MgTl2HfTe4 (I-42m)

This crystal was modelled from MgTl2SnTe4 (I-42m; itself a constructed crystal) by replacing Sn by Hf.

Structure relaxed by HSE06 in the program VASP. Also run on that structure: GLLB-SC (GPAW). Relaxed separately: r2SCAN (VASP) and the machine-learned potential PET-OMat-S.

Computing times, on virtual CPUs of a shared Intel Xeon server
Method | k-points | One run
HSE06 (VASP) | 3×3×3 | not given
r2SCAN (VASP) | 5×5×5 | not given
GLLB-SC (GPAW) | 5×5×5 | 2.1 min on 2 CPUs
revM06 (VASP) | 3×3×3 | not given
PET-OMat-S | n/a | under 1 s on 1 CPU
One run is the wall time to compute the 8-atom cell from scratch, at fixed geometry with those k-points, plus any analysis of its bands, orbitals and charges, which differs between methods. Semilocal runs correct the energies, forces and stresses of HSE06 (VASP) for a coarse k-mesh, and a single run's time leaves them out.

Spin-orbit coupling is left out of the properties listed below, though the crystal holds Te and Tl.

The crystal is tetragonal (I-42m). Its primitive cell in POSCAR format:
MgTl2HfTe4
1.0
-4.3677 4.3677 3.565
4.3677 -4.3677 3.565
4.3677 4.3677 -3.565
Mg Hf Te Tl
1 1 4 2
Direct
0 0 0
0.5 0.5 0
0.4352 0.0889 0
0.9111 0.9111 0.3463
0.0889 0.4352 0
0.5648 0.5648 0.6537
0 0.5 0.5
0.5 0 0.5

Hf has 4 Te at 2.73 Å; Mg has 4 Te at 2.84 Å.

At 0 K, PET-OMat-S finds a vibration that is very soft or unstable.

Band gap (eV): HSE06 gives 1.63, r2SCAN gives 1.43, GLLB-SC gives 2.20
Formation energy (eV/atom): HSE06 gives −0.696, r2SCAN gives −0.715, PET-OMat-S gives −0.589
Volume per atom (Å³): HSE06 gives 34.01, r2SCAN gives 34.22, PET-OMat-S gives 34.59
Harmonic-mean electron mass (m_e): r2SCAN gives 0.385, GLLB-SC gives 0.402
Harmonic-mean hole mass (m_e): r2SCAN gives 0.61

In HSE06 the valence edge is mainly Te p. revM06 typically makes a semiconductor's gap 1.3 eV too wide. The hybrid revM06 in the program VASP disagrees on the band gap, giving 3.06 eV. BEEF-vdW in the program VASP disagrees on the harmonic-mean hole mass, giving 0.83 m_e.